Relaxed point defects in Sr3B2O6 (R-3c)

Each is one defect in a periodic cell, named by the atoms that it adds and removes. Nearby atoms may have rearranged, and its site needn't be the most stable one. Unless it was free, the lattice is the bulk crystal's, which may come from another functional.

One B vacancy (B15O48Sr24, charge -2, atomic moments summing to 0.8 μB), loosely relaxed in r2SCAN+rVV10:
87
Lattice="0 10.4394 4.1197 9.0408 -5.2197 4.1197 9.0408 5.2197 -4.1197" pbc="T T T"
Sr 7.463 2.386 -0.902
Sr 12.267 5.275 -0.922
Sr 7.371 7.981 -0.937
O 14.342 3.808 -0.759
O 7.607 10.528 -0.757
O 5.165 1.328 -0.748
O 14.183 1.401 -0.607
B 4.533 2.57 -0.617
B 13.578 2.644 -0.633
O 3.153 2.663 -0.591
O 12.193 2.743 -0.582
O 5.315 3.717 -0.565
O 9.604 9.195 -0.578
B 8.997 10.444 -0.622
O 9.765 11.594 -0.582
O 8.271 4.063 0.717
O 10.426 5.129 0.721
B 9.041 5.219 0.694
O 8.426 6.462 0.724
Sr 6.012 -0.256 1.03
Sr 15.29 5.316 1.021
Sr 5.824 10.561 1.02
Sr 15.339 -0.119 1.069
Sr 1.157 2.406 1.078
Sr 10.335 2.572 1.064
Sr 6.1 5.431 1.066
Sr 10.686 7.664 1.059
Sr 10.612 13.365 1.064
O 8.326 -1.26 1.275
O 1.889 0.096 1.279
O 16.937 1.603 1.271
O 15.008 7.831 1.287
O 3.789 9.083 1.29
O 8.246 14.016 1.285
B 8.936 -0.023 1.438
O 8.173 1.139 1.406
O 13.006 6.504 1.408
B 13.63 7.744 1.444
O 5.94 8.011 1.417
B 4.554 7.934 1.451
O 10.311 0.064 1.564
O 3.941 6.7 1.577
O 12.869 8.892 1.572
O 5.235 1.515 2.596
O 14.145 3.78 2.604
O 7.731 10.376 2.592
O 12.136 2.469 2.748
B 13.529 2.542 2.722
B 4.47 2.667 2.714
O 5.102 3.91 2.747
O 9.872 9.291 2.736
B 9.111 10.459 2.708
O 14.271 1.382 2.88
O 3.092 2.594 2.862
O 9.736 11.689 2.859
Sr 7.433 -2.823 3.119
Sr 12.252 -0.083 3.085
Sr 7.409 2.784 3.097
Sr 11.966 5.028 3.098
Sr 2.838 5.08 3.071
Sr 16.803 7.846 3.066
Sr 7.749 7.853 3.096
Sr 2.886 10.623 3.108
Sr 12.019 10.651 3.08
O 9.665 3.981 3.461
B 9.042 5.221 3.484
O 7.655 5.3 3.464
O 9.805 6.382 3.465
O 8.405 -1.026 4.462
O 14.828 7.806 4.525
O 3.943 8.903 4.489
B 9.169 0.083 4.675
O 8.538 1.328 4.743
O 12.705 6.746 4.724
O 5.914 7.602 4.731
B 4.523 7.681 4.677
B 13.472 7.911 4.691
O 10.541 -0.032 4.879
O 3.737 6.548 4.871
O 12.867 9.151 4.877
Sr 10.71 2.482 5.149
Sr 5.833 5.154 5.152
Sr 10.594 8.028 5.153
O 9.812 4.06 6.789
O 7.653 5.114 6.786
B 9.038 5.213 6.803
O 9.649 6.459 6.784

B in place of one O atom (B17O47Sr24, charge +4, atomic moments summing to 0.7 μB), loosely relaxed in r2SCAN+rVV10:
88
Lattice="0 10.4394 4.1197 9.0408 -5.2197 4.1197 9.0408 5.2197 -4.1197" pbc="T T T"
O 8.274 3.997 -2.897
O 8.144 6.395 -2.853
B 8.91 5.229 -2.733
O 10.265 5.305 -2.503
Sr 7.252 8.079 -1.247
Sr 7.448 2.444 -1.086
Sr 12.28 5.141 -1.072
O 14.363 1.309 -0.838
O 14.468 3.736 -0.774
O 7.536 10.519 -0.845
O 5.235 1.382 -0.681
B 13.73 2.563 -0.695
O 5.323 3.782 -0.741
B 8.918 10.385 -0.672
B 4.577 2.608 -0.634
O 9.491 9.113 -0.643
O 9.701 11.524 -0.598
O 12.362 2.627 -0.523
O 3.199 2.67 -0.541
O 8.203 4.092 0.839
O 10.489 5.033 0.768
Sr 10.458 2.347 0.887
Sr 5.95 5.352 0.947
Sr 15.179 5.416 0.948
Sr 10.773 7.764 0.936
Sr 5.866 10.519 0.949
Sr 10.559 13.27 0.967
Sr 6.043 -0.182 1.068
Sr 15.009 -0.199 1.084
Sr 1.307 2.587 1.063
B 9.252 4.825 1.15
O 6.06 7.879 1.211
O 8.326 -1.286 1.268
O 8.224 1.132 1.349
O 15.008 8.015 1.285
B 8.956 -0.048 1.391
O 13.019 6.637 1.45
B 4.657 7.844 1.383
B 13.627 7.881 1.389
O 3.917 9.013 1.37
O 12.819 9.02 1.361
O 10.337 -0.002 1.486
O 3.994 6.629 1.507
O 14.046 3.813 2.502
O 7.756 10.507 2.479
O 9.876 9.394 2.634
B 9.137 10.563 2.602
O 14.156 1.429 2.702
O 5.224 1.454 2.711
B 4.455 2.618 2.704
B 13.403 2.592 2.652
O 5.095 3.861 2.666
O 3.078 2.526 2.789
O 12.008 2.541 2.81
O 9.754 11.8 2.778
B 9.12 5.519 2.947
Sr 7.316 2.638 3.021
Sr 2.805 5.064 3.048
O 9.779 6.679 2.988
Sr 12.018 10.642 2.991
Sr 3.088 10.657 3.039
Sr 7.539 -2.758 3.095
Sr 12.174 -0.083 3.086
Sr 12.073 5.099 3.079
Sr 16.75 7.789 3.052
Sr 7.662 8.156 3.085
O 7.678 5.458 3.524
O 9.571 4.443 3.996
O 5.75 7.801 4.514
B 8.408 4.921 4.591
O 14.863 7.773 4.619
O 8.319 -1.1 4.691
B 9.101 0.047 4.734
O 8.514 1.312 4.682
O 3.608 6.736 4.747
B 13.485 7.845 4.698
B 4.38 7.897 4.677
O 12.846 9.084 4.739
O 12.724 6.68 4.798
O 3.782 9.143 4.835
O 10.483 -0.072 4.876
Sr 5.584 5.339 5.024
Sr 10.631 8.066 5.016
Sr 10.796 2.39 5.172
O 8.075 5.019 5.892
B 9.376 5.162 6.67
O 9.764 6.43 6.823
O 9.968 4.003 6.941
